Relaxed structures from a DFT study of the etch step (*Ge)2(*GeF)GeF + HF(g) → (*Ge)(*GeF)GeF2 + *GeH (HF breaking the Ge-Ge back bond) on Ge(100)-(2×1), with one F on each dimer atom

They can include metastable forms, forms that only their symmetry keeps from distorting, and reference structures, such as a clean host or a free molecule. Many lattices were held, and may come from another functional. Learned potentials proposed many of the starting structures, and made any amorphous part.

A slab (9 F, 56 Ge and 17 H atoms), relaxed in r2SCAN+rVV10 with the first 32 atoms held:
82
Lattice="11.3135 0 0 0 11.3135 0 0 0 25" pbc="T T F"
H 3.677 0.849 6.007
H 9.331 0.846 6
H 4.808 1.98 6.007
H 10.467 1.982 6
H 0.846 3.674 6
H 6.505 3.677 6.007
H 1.982 4.811 6
H 7.637 4.808 6.007
H 3.674 6.503 6
H 9.334 6.505 6.007
H 4.811 7.639 6
H 10.465 7.637 6.007
H 0.849 9.334 6.007
H 6.503 9.331 6
H 1.98 10.465 6.007
H 7.639 10.467 6
Ge 2.828 0 6.937
Ge 8.485 0 6.937
Ge 0 2.828 6.937
Ge 5.657 2.828 6.937
Ge 2.828 5.657 6.937
Ge 8.485 5.657 6.937
Ge 0 8.485 6.937
Ge 5.657 8.485 6.937
Ge 1.414 1.414 8.352
Ge 7.071 1.414 8.352
Ge 4.243 4.243 8.352
Ge 9.899 4.243 8.352
Ge 1.414 7.071 8.352
Ge 7.071 7.071 8.352
Ge 4.243 9.899 8.352
Ge 9.899 9.899 8.352
Ge 11.297 0.016 9.766
Ge 2.809 2.848 9.764
Ge 8.508 2.808 9.76
Ge 0.014 5.642 9.764
Ge 5.639 5.675 9.764
Ge 2.848 8.468 9.765
Ge 8.469 8.502 9.766
Ge 5.674 11.293 9.76
Ge 4.245 1.412 11.105
Ge 7.081 4.245 11.102
Ge 9.901 7.075 11.119
Ge 1.415 9.897 11.118
Ge 9.899 1.414 11.248
Ge 1.415 4.25 11.244
Ge 4.241 7.073 11.248
Ge 7.07 9.898 11.245
Ge 2.832 0.002 12.497
Ge 5.669 2.825 12.475
Ge 8.481 5.661 12.499
Ge 0.011 8.477 12.509
Ge 11.31 2.837 12.694
Ge 2.824 5.664 12.701
Ge 5.657 8.486 12.704
Ge 8.485 11.309 12.7
Ge 1.453 1.362 14.027
Ge 7.018 1.465 14.027
Ge 4.308 4.194 13.991
Ge 9.845 4.297 14.035
Ge 7.119 7.021 14.041
Ge 9.95 9.844 14.031
Ge 4.184 9.949 14.043
Ge 1.363 7.111 14.062
Ge 3.358 2.318 15.213
Ge 5.135 0.522 15.275
Ge 7.958 3.35 15.264
Ge 6.17 5.128 15.263
Ge 10.787 6.171 15.291
Ge 9.007 7.96 15.273
Ge 2.304 9.002 15.288
Ge 0.521 10.788 15.27
F 2.652 5.395 16.175
H 2.669 4.625 16.718
F 2.903 2.907 16.831
F 5.55 0.124 16.917
F 8.385 2.914 16.894
F 5.732 5.509 16.904
F 11.139 5.717 16.933
F 8.563 8.406 16.895
F 2.737 8.623 16.928
F 0.091 11.247 16.893

A slab (9 F, 56 Ge and 17 H atoms), relaxed in r2SCAN+rVV10 with the first 32 atoms held:
82
Lattice="11.3135 0 0 0 11.3135 0 0 0 25" pbc="T T F"
H 3.677 0.849 6.007
H 9.331 0.846 6
H 4.808 1.98 6.007
H 10.467 1.982 6
H 0.846 3.674 6
H 6.505 3.677 6.007
H 1.982 4.811 6
H 7.637 4.808 6.007
H 3.674 6.503 6
H 9.334 6.505 6.007
H 4.811 7.639 6
H 10.465 7.637 6.007
H 0.849 9.334 6.007
H 6.503 9.331 6
H 1.98 10.465 6.007
H 7.639 10.467 6
Ge 2.828 0 6.937
Ge 8.485 0 6.937
Ge 0 2.828 6.937
Ge 5.657 2.828 6.937
Ge 2.828 5.657 6.937
Ge 8.485 5.657 6.937
Ge 0 8.485 6.937
Ge 5.657 8.485 6.937
Ge 1.414 1.414 8.352
Ge 7.071 1.414 8.352
Ge 4.243 4.243 8.352
Ge 9.899 4.243 8.352
Ge 1.414 7.071 8.352
Ge 7.071 7.071 8.352
Ge 4.243 9.899 8.352
Ge 9.899 9.899 8.352
Ge 11.292 0.019 9.762
Ge 2.812 2.846 9.765
Ge 8.502 2.81 9.763
Ge 0.018 5.639 9.764
Ge 5.64 5.671 9.761
Ge 2.847 8.466 9.764
Ge 8.466 8.506 9.765
Ge 5.674 11.297 9.765
Ge 4.245 1.417 11.118
Ge 7.073 4.243 11.112
Ge 9.897 7.072 11.11
Ge 1.412 9.902 11.108
Ge 9.893 1.411 11.246
Ge 1.413 4.239 11.247
Ge 4.245 7.065 11.241
Ge 7.07 9.902 11.251
Ge 2.822 0.001 12.495
Ge 5.667 2.827 12.506
Ge 8.481 5.661 12.495
Ge 11.311 8.488 12.493
Ge 8.481 0.004 12.713
Ge 11.299 2.832 12.697
Ge 2.833 5.651 12.697
Ge 5.658 8.477 12.693
Ge 1.434 1.352 14.034
Ge 4.299 4.189 14.036
Ge 9.829 4.29 14.033
Ge 7.11 7.006 14.034
Ge 1.358 7.115 14.023
Ge 9.944 9.839 14.038
Ge 4.185 9.938 14.017
Ge 7.022 1.471 14.064
Ge 3.352 2.278 15.221
Ge 5.127 0.498 15.261
Ge 7.958 3.36 15.311
Ge 6.164 5.141 15.302
Ge 10.786 6.172 15.258
Ge 8.996 7.951 15.267
Ge 2.307 8.995 15.263
Ge 0.516 10.774 15.281
F 5.477 0.001 16.889
F 3.011 2.72 16.909
F 8.501 2.928 16.903
F 5.679 5.733 16.863
F 11.24 5.74 16.883
F 8.585 8.386 16.901
F 2.746 8.56 16.889
F 0.105 11.218 16.912
F 5.563 2.91 17.18
H 4.68 2.955 17.497

A slab (9 F, 56 Ge and 17 H atoms), relaxed in r2SCAN+rVV10 with the first 32 atoms held:
82
Lattice="11.3135 0 0 0 11.3135 0 0 0 25" pbc="T T F"
H 3.677 0.849 6.007
H 9.331 0.846 6
H 4.808 1.98 6.007
H 10.467 1.982 6
H 0.846 3.674 6
H 6.505 3.677 6.007
H 1.982 4.811 6
H 7.637 4.808 6.007
H 3.674 6.503 6
H 9.334 6.505 6.007
H 4.811 7.639 6
H 10.465 7.637 6.007
H 0.849 9.334 6.007
H 6.503 9.331 6
H 1.98 10.465 6.007
H 7.639 10.467 6
Ge 2.828 0 6.937
Ge 8.485 0 6.937
Ge 0 2.828 6.937
Ge 5.657 2.828 6.937
Ge 2.828 5.657 6.937
Ge 8.485 5.657 6.937
Ge 0 8.485 6.937
Ge 5.657 8.485 6.937
Ge 1.414 1.414 8.352
Ge 7.071 1.414 8.352
Ge 4.243 4.243 8.352
Ge 9.899 4.243 8.352
Ge 1.414 7.071 8.352
Ge 7.071 7.071 8.352
Ge 4.243 9.899 8.352
Ge 9.899 9.899 8.352
Ge 5.662 0.011 9.751
Ge 11.293 0.018 9.763
Ge 2.815 2.849 9.77
Ge 8.497 2.808 9.766
Ge 0.03 5.637 9.774
Ge 5.636 5.671 9.765
Ge 2.848 8.456 9.761
Ge 8.47 8.5 9.756
Ge 4.244 1.43 11.136
Ge 7.05 4.225 11.117
Ge 9.896 7.061 11.114
Ge 1.411 9.886 11.098
Ge 9.897 1.421 11.247
Ge 7.076 9.936 11.188
Ge 1.45 4.254 11.273
Ge 4.252 7.073 11.254
Ge 8.459 5.646 12.483
Ge 0.004 8.471 12.493
Ge 2.816 11.302 12.48
Ge 5.664 2.829 12.556
Ge 5.66 8.56 12.626
Ge 0.001 2.839 12.689
Ge 8.489 11.292 12.681
Ge 2.875 5.663 12.769
Ge 7.146 7.131 13.909
Ge 1.431 1.33 13.998
Ge 7.023 1.403 14.041
Ge 9.849 4.32 14.011
Ge 9.95 9.83 14.026
Ge 4.188 9.955 14.018
Ge 4.306 4.144 14.149
Ge 1.359 7.125 14.056
H 6.171 6.28 14.73
Ge 5.111 0.501 15.305
Ge 3.275 2.235 15.284
Ge 8.146 3.164 15.304
Ge 10.773 6.191 15.287
Ge 8.981 7.973 15.27
Ge 2.305 9.017 15.268
Ge 0.506 10.785 15.263
Ge 6.038 4.333 15.943
F 8.856 2.518 16.758
F 2.656 2.656 16.852
F 11.178 5.733 16.913
F 8.497 8.417 16.877
F 2.745 8.589 16.895
F 0.072 11.221 16.887
F 5.563 11.289 16.895
F 5.443 3.05 16.991
F 6.094 5.675 17.033

A slab (9 F, 56 Ge and 17 H atoms), relaxed in r2SCAN+rVV10 with the first 32 atoms held:
82
Lattice="11.3135 0 0 0 11.3135 0 0 0 25" pbc="T T F"
H 3.677 0.848 6.007
H 9.331 0.846 6
H 4.808 1.98 6.007
H 10.467 1.982 6
H 0.846 3.674 6
H 6.505 3.677 6.007
H 1.982 4.811 6
H 7.637 4.808 6.007
H 3.674 6.503 6
H 9.334 6.505 6.007
H 4.811 7.639 6
H 10.465 7.637 6.007
H 0.848 9.334 6.007
H 6.503 9.331 6
H 1.98 10.465 6.007
H 7.639 10.467 6
Ge 2.828 0 6.937
Ge 8.485 0 6.937
Ge 0 2.828 6.937
Ge 5.657 2.828 6.937
Ge 2.828 5.657 6.937
Ge 8.485 5.657 6.937
Ge 0 8.485 6.937
Ge 5.657 8.485 6.937
Ge 1.414 1.414 8.352
Ge 7.071 1.414 8.352
Ge 4.243 4.243 8.352
Ge 9.899 4.243 8.352
Ge 1.414 7.071 8.352
Ge 7.071 7.071 8.352
Ge 4.243 9.899 8.352
Ge 9.899 9.899 8.352
Ge 11.296 0.02 9.764
Ge 2.816 2.842 9.756
Ge 8.504 2.816 9.768
Ge 5.643 5.678 9.767
Ge 11.304 5.651 9.755
Ge 2.858 8.466 9.763
Ge 8.466 8.498 9.772
Ge 5.677 11.284 9.777
Ge 4.254 1.42 11.118
Ge 7.088 4.264 11.122
Ge 9.884 7.069 11.14
Ge 1.428 9.903 11.103
Ge 9.894 1.414 11.247
Ge 1.382 4.234 11.191
Ge 4.243 7.063 11.256
Ge 7.064 9.865 11.275
Ge 5.666 2.86 12.491
Ge 0.011 8.497 12.484
Ge 2.845 11.311 12.499
Ge 8.488 5.647 12.562
Ge 2.757 5.652 12.629
Ge 8.478 0 12.695
Ge 0.023 2.822 12.684
Ge 5.656 8.438 12.769
Ge 4.18 4.168 13.925
Ge 1.483 1.361 14.035
Ge 6.997 1.469 14.014
Ge 9.914 4.288 14.048
Ge 1.363 7.126 14.018
Ge 9.986 9.882 14.008
Ge 4.198 9.956 14.055
Ge 7.173 7.01 14.153
H 5.033 5.139 14.752
Ge 5.128 0.54 15.287
Ge 3.341 2.327 15.28
Ge 8.151 3.172 15.312
Ge 10.822 6.2 15.308
Ge 9.084 8.036 15.295
Ge 2.309 9.004 15.268
Ge 0.536 10.801 15.272
Ge 6.978 5.281 15.952
F 8.798 2.455 16.761
F 5.588 0.13 16.913
F 2.908 2.797 16.894
F 0.041 5.745 16.895
F 2.748 8.556 16.891
F 8.659 8.658 16.86
F 0.099 11.232 16.898
F 8.267 5.872 16.995
F 5.645 5.225 17.052
